Relaxed structures: C2/m Al2O3(100) on I-42d AgInSe2(101)

5 cells of Al2O3(100) on 2 of AgInSe2(101), with [011] along [010]; the film is strained by +3.3% and −3.2% in the plane and +0.5% along its normal. The learned potential PET-MAD placed the film on the substrate, for up to three pairs of terminations. DFT then relaxed up to 6 Å on each side of the interface, with the rest of the substrate held and the rest of the film rigid, and the same atoms of each slab alone.

The interface (20 Ag, 80 Al, 20 In, 120 O and 40 Se atoms), relaxed in r2SCAN+rVV10:
280
Lattice="6.1283 0 0 0 13.278 0 0 0 64" pbc="T T F"
Se 4.161 1.218 7.379
Se 1.097 7.857 7.379
Ag 2.943 6.378 8.084
Ag 6.007 13.017 8.084
Ag 5.814 2.544 8.806
Ag 2.75 9.183 8.806
Se 4.758 5.061 9.149
Se 1.694 11.7 9.149
In 3.163 0.571 9.647
In 0.099 7.21 9.647
Se 1.633 2.544 10.474
Se 4.698 9.183 10.474
In 3.084 4.623 11.11
In 0.02 11.262 11.11
Se 1.527 6.586 11.752
Se 4.592 13.225 11.752
Ag 0 1.964 12.464
Ag 3.064 8.603 12.464
Se 4.564 3.978 13.143
Se 1.5 10.617 13.143
Ag 0 5.991 13.823
Ag 3.064 12.63 13.823
Se 1.532 1.38 14.531
Se 4.596 8.019 14.531
In 3.064 3.378 15.182
In 0 10.017 15.182
Se 1.565 5.392 15.861
Se 4.629 12.031 15.861
In 0 0.766 16.541
In 3.064 7.405 16.541
Se 4.596 2.764 17.192
Se 1.532 9.403 17.192
Ag 0 4.793 17.9
Ag 3.064 11.432 17.9
Se 1.5 0.167 18.58
Se 4.564 6.806 18.58
Ag 3.064 2.18 19.259
Ag 0 8.819 19.259
Se 1.532 4.209 19.968
Se 4.596 10.848 19.968
In 3.064 6.207 20.619
In 0 12.846 20.619
Se 4.629 1.581 21.298
Se 1.565 8.22 21.298
In 0 3.595 21.978
In 3.064 10.234 21.978
Se 4.596 5.593 22.628
Se 1.532 12.232 22.628
Ag 3.064 0.982 23.337
Ag 0 7.621 23.337
Se 1.5 2.995 24.016
Se 4.564 9.634 24.016
Ag 3.064 5.009 24.696
Ag 0 11.648 24.696
Se 4.596 0.398 25.404
Se 1.532 7.037 25.404
In 0 2.396 26.055
In 3.064 9.035 26.055
Se 4.629 4.41 26.735
Se 1.565 11.049 26.735
In 0 6.423 27.414
In 3.064 13.062 27.414
Se 1.532 1.782 28.065
Se 4.596 8.421 28.065
Ag 6.119 10.477 28.82
Ag 3.316 3.671 28.967
Se 1.403 5.573 29.395
Se 4.568 12.516 29.428
Ag 3.186 7.336 30.037
Ag 0.264 1.034 30.214
Se 1.854 9.704 30.535
Se 4.689 2.931 31.119
In 2.993 11.911 31.431
In 6.032 5.119 31.51
In 5.846 9.228 31.79
Se 4.562 7.109 32.258
Se 1.473 0.461 32.449
In 2.81 2.62 32.966
Se 2.013 5.041 32.993
Se 4.846 11.165 33.027
O 2.578 2.795 35.262
O 5.268 1.553 35.503
O 3.744 5.784 35.524
O 1.562 6.992 35.545
O 4.973 8.443 35.51
O 1.282 0.405 35.604
O 0.372 4.178 35.61
Al 1.968 5.176 35.614
O 2.789 9.557 35.562
O 0.092 11.085 35.609
O 4.03 12.233 35.631
Al 4.497 10.334 35.7
Al 0.825 2.274 35.772
Al 3.286 7.707 35.758
Al 5.743 12.926 35.803
Al 3.898 2.264 36.372
Al 5.083 4.976 36.386
Al 0.17 7.681 36.404
Al 1.436 10.298 36.436
Al 2.644 12.942 36.453
O 3.255 1.01 37.427
O 4.42 3.637 37.351
O 5.695 6.321 37.374
O 0.79 8.979 37.426
O 2.027 11.622 37.447
O 2.094 5 37.482
O 0.889 2.331 37.57
O 3.322 7.661 37.572
O 4.53 10.307 37.565
O 5.76 12.979 37.618
Al 1.456 3.707 38.491
Al 2.668 6.327 38.493
Al 3.902 9 38.538
Al 5.12 11.638 38.538
Al 0.232 1.036 38.565
Al 3.353 0.942 39.298
O 4.993 1.788 39.335
Al 4.554 3.609 39.272
O 0.08 4.428 39.282
Al 5.789 6.263 39.271
O 1.317 7.063 39.316
Al 0.897 8.907 39.294
Al 2.124 11.559 39.305
O 2.545 9.725 39.353
O 3.771 12.386 39.353
O 1.545 0.289 39.487
O 2.752 2.961 39.466
O 3.978 5.586 39.454
O 5.214 8.239 39.474
O 0.308 10.899 39.482
O 3.201 1.035 41.217
O 4.427 3.69 41.217
O 5.653 6.346 41.217
O 0.75 9.001 41.217
O 1.976 11.657 41.217
Al 1.387 0.389 41.392
O 0.958 2.223 41.378
Al 2.613 3.045 41.392
O 2.183 4.879 41.378
Al 3.838 5.7 41.392
O 3.409 7.535 41.378
Al 5.064 8.356 41.392
O 4.635 10.19 41.378
Al 0.161 11.011 41.392
O 5.861 12.846 41.378
Al 4.503 0.306 42.199
Al 5.729 2.962 42.199
Al 0.826 5.618 42.199
Al 2.052 8.273 42.199
Al 3.277 10.929 42.199
O 5.069 1.655 43.174
O 0.166 4.311 43.174
O 1.392 6.966 43.174
O 2.618 9.622 43.174
O 3.843 12.278 43.174
O 1.521 0.319 43.252
O 2.746 2.975 43.252
O 3.972 5.63 43.252
O 5.198 8.286 43.252
O 0.295 10.942 43.252
Al 2.088 1.668 44.227
Al 3.314 4.323 44.227
Al 4.54 6.979 44.227
Al 5.765 9.634 44.227
Al 0.863 12.29 44.227
Al 5.203 1.589 45.034
O 0.73 2.409 45.045
Al 0.301 4.244 45.034
O 1.955 5.064 45.045
Al 1.526 6.9 45.034
O 3.181 7.72 45.045
Al 2.752 9.556 45.034
O 4.407 10.376 45.045
Al 3.978 12.211 45.034
O 5.632 13.031 45.045
O 3.388 0.937 45.209
O 4.614 3.593 45.209
O 5.84 6.248 45.209
O 0.937 8.904 45.209
O 2.163 11.559 45.209
O 5.06 1.688 46.947
O 0.157 4.343 46.947
O 1.383 6.999 46.947
O 2.608 9.655 46.947
O 3.834 12.31 46.947
O 1.591 0.221 47.109
Al 3.245 1.042 47.123
O 2.816 2.877 47.109
Al 4.471 3.698 47.123
O 4.042 5.532 47.109
Al 5.697 6.354 47.123
O 5.268 8.188 47.109
Al 0.794 9.009 47.123
O 0.365 10.843 47.109
Al 2.02 11.665 47.123
Al 0.233 0.96 47.93
Al 1.459 3.615 47.93
Al 2.684 6.271 47.93
Al 3.91 8.926 47.93
Al 5.136 11.582 47.93
O 0.799 2.308 48.904
O 2.025 4.964 48.904
O 3.25 7.62 48.904
O 4.476 10.275 48.904
O 5.702 12.931 48.904
O 3.379 0.973 48.983
O 4.605 3.628 48.983
O 5.83 6.284 48.983
O 0.928 8.939 48.983
O 2.153 11.595 48.983
Al 3.946 2.321 49.958
Al 5.172 4.976 49.958
Al 0.269 7.632 49.958
Al 1.495 10.288 49.958
Al 2.721 12.943 49.958
O 1.362 0.406 50.776
Al 0.933 2.242 50.765
O 2.588 3.062 50.776
Al 2.159 4.897 50.765
O 3.814 5.718 50.776
Al 3.385 7.553 50.765
O 5.039 8.373 50.776
Al 4.61 10.209 50.765
O 0.137 11.029 50.776
Al 5.836 12.864 50.765
O 5.247 1.59 50.939
O 0.344 4.246 50.939
O 1.57 6.901 50.939
O 2.795 9.557 50.939
O 4.021 12.213 50.939
O 0.788 2.344 52.673
O 2.014 4.999 52.673
O 3.24 7.655 52.673
O 4.465 10.31 52.673
O 5.691 12.966 52.673
O 3.464 0.854 52.807
O 4.689 3.51 52.807
O 5.915 6.166 52.807
O 1.012 8.821 52.807
O 2.238 11.477 52.807
Al 5.11 1.68 52.875
Al 0.207 4.336 52.875
Al 1.433 6.991 52.875
Al 2.659 9.647 52.875
Al 3.884 12.302 52.875
Al 2.106 1.599 53.602
Al 3.332 4.255 53.602
Al 4.557 6.91 53.602
Al 5.783 9.566 53.602
Al 0.88 12.222 53.602
O 1.461 0.287 54.56
O 2.687 2.942 54.56
O 3.912 5.598 54.56
O 5.138 8.253 54.56
O 0.235 10.909 54.56
O 5.206 1.617 54.761
O 0.303 4.273 54.761
O 1.529 6.929 54.761
O 2.754 9.584 54.761
O 3.98 12.24 54.761
Al 4.576 0.296 55.773
Al 5.801 2.951 55.773
Al 0.899 5.607 55.773
Al 2.124 8.263 55.773
Al 3.35 10.918 55.773
Al 1.496 0.29 56.377
Al 2.722 2.946 56.377
Al 3.947 5.601 56.377
Al 5.173 8.257 56.377
Al 0.271 10.912 56.377
O 3.193 1.056 56.604
O 1.033 2.178 56.632
O 4.419 3.712 56.604
O 2.259 4.833 56.632
O 5.644 6.368 56.604
O 3.484 7.489 56.632
O 0.742 9.023 56.604
O 4.71 10.145 56.632
O 1.967 11.679 56.604
O 5.936 12.8 56.632

The strained slab of C2/m Al2O3(100) alone (80 Al and 120 O atoms), relaxed in r2SCAN+rVV10:
200
Lattice="6.1283 0 0 0 13.278 0 0 0 34.56" pbc="T T F"
O 1.29 0.439 6.723
O 2.514 3.094 6.723
O 3.739 5.749 6.723
O 4.965 8.405 6.724
O 0.064 11.061 6.723
O 5.256 1.57 6.752
O 0.353 4.225 6.752
O 1.579 6.881 6.753
O 2.805 9.537 6.753
O 4.031 12.193 6.753
Al 0.825 2.332 6.975
Al 2.05 4.987 6.975
Al 3.276 7.643 6.975
Al 4.502 10.299 6.975
Al 5.728 12.954 6.975
Al 3.874 2.327 7.584
Al 5.1 4.982 7.584
Al 0.197 7.638 7.584
Al 1.423 10.293 7.584
Al 2.649 12.949 7.584
O 3.244 1.006 8.593
O 4.469 3.661 8.593
O 5.694 6.317 8.593
O 0.792 8.972 8.593
O 2.018 11.628 8.593
O 0.859 2.334 8.79
O 2.085 4.99 8.79
O 3.31 7.646 8.79
O 4.536 10.301 8.79
O 5.761 12.957 8.79
Al 0.214 1.022 9.748
Al 1.44 3.677 9.748
Al 2.665 6.333 9.748
Al 3.891 8.988 9.748
Al 5.117 11.644 9.748
Al 3.338 0.945 10.482
O 4.984 1.767 10.536
Al 4.563 3.601 10.482
O 0.082 4.423 10.537
Al 5.789 6.256 10.482
O 1.307 7.078 10.536
Al 0.886 8.912 10.482
O 2.533 9.734 10.536
Al 2.112 11.567 10.483
O 3.758 12.389 10.536
O 1.532 0.277 10.678
O 2.758 2.933 10.678
O 3.983 5.588 10.678
O 5.209 8.244 10.678
O 0.306 10.899 10.678
O 3.2 1.031 12.419
O 4.425 3.686 12.419
O 5.651 6.342 12.419
O 0.748 8.997 12.419
O 1.974 11.653 12.419
Al 1.385 0.385 12.594
O 0.956 2.219 12.581
Al 2.611 3.041 12.594
O 2.182 4.875 12.581
Al 3.837 5.696 12.594
O 3.408 7.53 12.581
Al 5.062 8.352 12.594
O 4.633 10.186 12.581
Al 0.16 11.007 12.594
O 5.859 12.842 12.581
Al 4.501 0.302 13.401
Al 5.727 2.958 13.401
Al 0.824 5.614 13.401
Al 2.05 8.269 13.401
Al 3.276 10.925 13.401
O 5.067 1.651 14.376
O 0.165 4.307 14.376
O 1.39 6.962 14.376
O 2.616 9.618 14.376
O 3.842 12.273 14.376
O 1.519 0.315 14.454
O 2.745 2.971 14.454
O 3.97 5.626 14.454
O 5.196 8.282 14.454
O 0.293 10.938 14.454
Al 2.087 1.663 15.429
Al 3.312 4.319 15.429
Al 4.538 6.975 15.429
Al 5.763 9.63 15.429
Al 0.861 12.286 15.429
Al 5.202 1.585 16.236
O 0.728 2.405 16.247
Al 0.299 4.24 16.236
O 1.954 5.06 16.247
Al 1.525 6.896 16.236
O 3.179 7.716 16.247
Al 2.75 9.551 16.236
O 4.405 10.372 16.247
Al 3.976 12.207 16.236
O 5.631 13.027 16.247
O 3.387 0.933 16.411
O 4.612 3.588 16.411
O 5.838 6.244 16.411
O 0.935 8.9 16.411
O 2.161 11.555 16.411
O 5.058 1.684 18.15
O 0.155 4.339 18.15
O 1.381 6.995 18.15
O 2.607 9.65 18.15
O 3.833 12.306 18.15
O 1.589 0.217 18.311
Al 3.244 1.038 18.325
O 2.815 2.872 18.311
Al 4.469 3.694 18.325
O 4.04 5.528 18.311
Al 5.695 6.349 18.325
O 5.266 8.184 18.311
Al 0.792 9.005 18.325
O 0.363 10.839 18.311
Al 2.018 11.661 18.325
Al 0.231 0.956 19.132
Al 1.457 3.611 19.132
Al 2.683 6.267 19.132
Al 3.908 8.922 19.132
Al 5.134 11.578 19.132
O 0.797 2.304 20.107
O 2.023 4.96 20.107
O 3.249 7.615 20.107
O 4.474 10.271 20.107
O 5.7 12.927 20.107
O 3.377 0.968 20.185
O 4.603 3.624 20.185
O 5.829 6.279 20.185
O 0.926 8.935 20.185
O 2.152 11.591 20.185
Al 3.945 2.317 21.16
Al 5.171 4.972 21.16
Al 0.268 7.628 21.16
Al 1.494 10.283 21.16
Al 2.719 12.939 21.16
O 1.361 0.402 21.978
Al 0.932 2.238 21.967
O 2.587 3.058 21.978
Al 2.158 4.893 21.967
O 3.812 5.713 21.978
Al 3.383 7.549 21.967
O 5.038 8.369 21.978
Al 4.609 10.204 21.967
O 0.135 11.025 21.978
Al 5.835 12.86 21.967
O 5.245 1.586 22.142
O 0.342 4.242 22.142
O 1.568 6.897 22.142
O 2.794 9.553 22.142
O 4.019 12.208 22.142
O 0.787 2.339 23.875
O 2.012 4.995 23.875
O 3.238 7.651 23.875
O 4.464 10.306 23.875
O 5.689 12.962 23.875
O 3.462 0.85 24.009
O 4.688 3.506 24.009
O 5.913 6.161 24.009
O 1.011 8.817 24.009
O 2.236 11.473 24.009
Al 5.109 1.676 24.078
Al 0.206 4.332 24.078
Al 1.431 6.987 24.078
Al 2.657 9.643 24.078
Al 3.883 12.298 24.078
Al 2.104 1.595 24.804
Al 3.33 4.25 24.804
Al 4.556 6.906 24.804
Al 5.781 9.562 24.804
Al 0.879 12.217 24.804
O 1.459 0.282 25.762
O 2.685 2.938 25.762
O 3.911 5.594 25.762
O 5.136 8.249 25.762
O 0.234 10.905 25.762
O 5.204 1.613 25.963
O 0.301 4.269 25.963
O 1.527 6.924 25.963
O 2.753 9.58 25.963
O 3.978 12.236 25.963
Al 4.574 0.292 26.975
Al 5.8 2.947 26.975
Al 0.897 5.603 26.975
Al 2.123 8.258 26.975
Al 3.348 10.914 26.975
Al 1.495 0.286 27.58
Al 2.72 2.942 27.58
Al 3.946 5.597 27.58
Al 5.172 8.253 27.58
Al 0.269 10.908 27.58
O 3.191 1.052 27.806
O 1.031 2.174 27.835
O 4.417 3.708 27.806
O 2.257 4.829 27.835
O 5.643 6.363 27.806
O 3.483 7.485 27.835
O 0.74 9.019 27.806
O 4.708 10.14 27.835
O 1.966 11.675 27.806
O 5.934 12.796 27.835

The interface (20 Ag, 80 Al, 20 In, 120 O and 40 Se atoms), relaxed in r2SCAN+rVV10:
280
Lattice="6.1283 0 0 0 13.278 0 0 0 64" pbc="T T F"
Se 4.744 5.175 7.222
Se 1.68 11.814 7.222
Se 1.494 2.68 8.134
Se 4.558 9.319 8.134
In 2.665 0.447 8.51
In 5.729 7.086 8.51
In 3.045 4.545 9.034
In 6.109 11.184 9.034
Se 4.777 0.036 9.883
Se 1.713 6.675 9.883
Ag 0.228 2.178 10.366
Ag 3.292 8.817 10.366
Se 4.532 3.963 11.118
Se 1.468 10.602 11.118
Ag 6.113 5.971 11.761
Ag 3.049 12.61 11.761
Se 1.532 1.38 12.518
Se 4.596 8.019 12.518
In 3.064 3.378 13.169
In 0 10.017 13.169
Se 1.565 5.392 13.848
Se 4.629 12.031 13.848
In 0 0.766 14.528
In 3.064 7.405 14.528
Se 4.596 2.764 15.179
Se 1.532 9.403 15.179
Ag 0 4.793 15.887
Ag 3.064 11.432 15.887
Se 1.5 0.167 16.567
Se 4.564 6.806 16.567
Ag 3.064 2.18 17.246
Ag 0 8.819 17.246
Se 1.532 4.209 17.954
Se 4.596 10.848 17.954
In 3.064 6.207 18.605
In 0 12.846 18.605
Se 4.629 1.581 19.285
Se 1.565 8.22 19.285
In 0 3.595 19.964
In 3.064 10.234 19.964
Se 4.596 5.593 20.615
Se 1.532 12.232 20.615
Ag 3.064 0.982 21.323
Ag 0 7.621 21.323
Se 1.5 2.995 22.003
Se 4.564 9.634 22.003
Ag 3.064 5.009 22.683
Ag 0 11.648 22.683
Se 4.596 0.398 23.391
Se 1.532 7.037 23.391
In 0 2.396 24.042
In 3.064 9.035 24.042
Se 4.629 4.41 24.721
Se 1.565 11.049 24.721
In 0 6.423 25.401
In 3.064 13.062 25.401
Se 1.532 1.782 26.052
Se 4.596 8.421 26.052
Ag 3.064 3.811 26.76
Ag 0 10.45 26.76
Se 1.5 5.824 27.44
Se 4.564 12.463 27.44
Ag 0 1.198 28.119
Ag 3.064 7.837 28.119
Se 4.642 3.263 28.792
Se 1.545 9.876 28.842
In 0.068 5.202 29.518
In 3.142 11.8 29.516
Se 1.68 0.611 30.037
Se 4.731 7.283 30.065
In 3.16 2.628 30.822
In 0.053 9.31 30.901
Se 1.671 4.683 31.507
Se 4.709 11.37 31.567
Ag 5.97 0.623 31.75
Ag 2.893 7.092 31.785
Ag 3.047 9.872 32.705
Ag 0.041 3.388 32.935
Se 4.18 1.856 33.007
Se 1.084 8.37 33.031
O 0.213 4.023 35.62
O 5.116 1.39 35.745
O 4.175 5.174 35.691
O 1.429 6.68 35.673
O 5.377 7.821 35.712
O 2.688 9.387 35.673
O 0.498 10.512 35.7
O 3.886 12.02 35.663
O 1.716 13.15 35.706
O 2.932 2.519 35.753
Al 0.962 8.61 35.833
Al 3.418 0.63 35.918
Al 4.628 3.277 35.911
Al 5.861 5.958 35.918
Al 2.192 11.267 35.929
Al 2.791 5.931 36.534
Al 5.241 11.251 36.536
Al 0.35 0.618 36.57
Al 1.553 3.277 36.556
Al 4.018 8.593 36.553
O 2.151 4.618 37.545
O 3.381 7.265 37.544
O 4.617 9.931 37.548
O 0.932 1.962 37.567
O 5.84 12.571 37.558
O 3.446 0.625 37.742
O 4.687 3.3 37.733
O 5.903 5.934 37.73
O 1.006 8.601 37.688
O 2.232 11.259 37.741
Al 4.038 1.977 38.684
Al 5.259 4.634 38.705
Al 0.366 7.293 38.665
Al 1.581 9.931 38.674
Al 2.811 12.595 38.709
Al 1.032 1.897 39.443
Al 2.254 4.556 39.435
Al 3.48 7.212 39.432
Al 4.71 9.863 39.433
Al 5.935 12.512 39.439
O 1.45 0.061 39.496
O 2.681 2.723 39.484
O 3.899 5.378 39.489
O 5.134 8.03 39.47
O 0.232 10.677 39.487
O 5.35 1.234 39.628
O 0.45 3.889 39.632
O 1.67 6.548 39.622
O 2.898 9.193 39.621
O 4.129 11.848 39.633
O 0.89 1.984 41.37
O 2.116 4.639 41.37
O 3.342 7.295 41.37
O 4.567 9.95 41.37
O 5.793 12.606 41.37
O 3.549 0.517 41.532
Al 5.204 1.338 41.545
O 4.775 3.172 41.532
Al 0.302 3.994 41.545
O 6.001 5.828 41.532
Al 1.527 6.649 41.545
O 1.098 8.484 41.532
Al 2.753 9.305 41.545
O 2.324 11.139 41.532
Al 3.979 11.96 41.545
Al 2.192 1.255 42.352
Al 3.417 3.911 42.352
Al 4.643 6.567 42.352
Al 5.869 9.222 42.352
Al 0.966 11.878 42.352
O 2.758 2.604 43.327
O 3.983 5.26 43.327
O 5.209 7.915 43.327
O 0.306 10.571 43.327
O 1.532 13.226 43.327
O 5.338 1.268 43.405
O 0.435 3.924 43.405
O 1.661 6.579 43.405
O 2.887 9.235 43.405
O 4.112 11.891 43.405
Al 5.905 2.617 44.38
Al 1.003 5.272 44.38
Al 2.228 7.928 44.38
Al 3.454 10.583 44.38
Al 4.68 13.239 44.38
O 3.321 0.702 45.198
Al 2.892 2.538 45.187
O 4.547 3.358 45.198
Al 4.118 5.193 45.187
O 5.773 6.013 45.198
Al 5.344 7.849 45.187
O 0.87 8.669 45.198
Al 0.441 10.505 45.187
O 2.096 11.325 45.198
Al 1.667 13.16 45.187
O 1.077 1.886 45.362
O 2.303 4.542 45.362
O 3.529 7.197 45.362
O 4.754 9.853 45.362
O 5.98 12.508 45.362
O 2.749 2.637 47.101
O 3.974 5.292 47.101
O 5.2 7.948 47.101
O 0.297 10.604 47.101
O 1.523 13.259 47.101
O 5.408 1.17 47.262
Al 0.934 1.991 47.276
O 0.505 3.826 47.262
Al 2.16 4.647 47.276
O 1.731 6.481 47.262
Al 3.386 7.302 47.276
O 2.956 9.137 47.262
Al 4.611 9.958 47.276
O 4.182 11.792 47.262
Al 5.837 12.614 47.276
Al 4.05 1.909 48.083
Al 5.276 4.564 48.083
Al 0.373 7.22 48.083
Al 1.599 9.875 48.083
Al 2.824 12.531 48.083
O 3.39 0.602 49.058
O 1.068 1.921 49.136
O 4.616 3.257 49.058
O 2.294 4.577 49.136
O 5.842 5.913 49.058
O 3.519 7.233 49.136
O 0.939 8.569 49.058
O 4.745 9.888 49.136
O 2.165 11.224 49.058
O 5.971 12.544 49.136
Al 0.41 0.614 50.111
Al 1.635 3.27 50.111
Al 2.861 5.925 50.111
Al 4.087 8.581 50.111
Al 5.312 11.236 50.111
Al 3.525 0.535 50.918
O 5.18 1.355 50.929
Al 4.751 3.191 50.918
O 0.277 4.011 50.929
Al 5.976 5.846 50.918
O 1.503 6.667 50.929
Al 1.074 8.502 50.918
O 2.728 9.322 50.929
Al 2.299 11.158 50.918
O 3.954 11.978 50.929
O 2.936 2.539 51.093
O 4.161 5.195 51.093
O 5.387 7.85 51.093
O 0.484 10.506 51.093
O 1.71 13.161 51.093
O 3.38 0.637 52.826
O 4.606 3.292 52.826
O 5.831 5.948 52.826
O 0.929 8.604 52.826
O 2.154 11.259 52.826
O 1.153 1.803 52.96
Al 2.799 2.629 53.029
O 2.378 4.459 52.96
Al 4.025 5.285 53.029
O 3.604 7.115 52.96
Al 5.25 7.94 53.029
O 4.829 9.77 52.96
Al 0.348 10.596 53.029
O 6.055 12.426 52.96
Al 1.573 13.251 53.029
Al 5.923 2.548 53.755
Al 1.021 5.204 53.755
Al 2.246 7.859 53.755
Al 3.472 10.515 53.755
Al 4.697 13.17 53.755
O 5.278 1.235 54.713
O 0.376 3.891 54.713
O 1.601 6.547 54.713
O 2.827 9.202 54.713
O 4.053 11.858 54.713
O 2.895 2.566 54.914
O 4.12 5.222 54.914
O 5.346 7.878 54.914
O 0.443 10.533 54.914
O 1.669 13.189 54.914
Al 2.264 1.245 55.926
Al 3.49 3.9 55.926
Al 4.716 6.556 55.926
Al 5.941 9.211 55.926
Al 1.039 11.867 55.926
Al 5.313 1.239 56.531
Al 0.411 3.895 56.531
Al 1.636 6.55 56.531
Al 2.862 9.206 56.531
Al 4.088 11.861 56.531
O 3.625 0.471 56.786
O 0.882 2.005 56.757
O 4.85 3.127 56.786
O 2.108 4.661 56.757
O 6.076 5.782 56.786
O 3.333 7.316 56.757
O 1.173 8.438 56.786
O 4.559 9.972 56.757
O 2.399 11.094 56.786
O 5.785 12.628 56.757
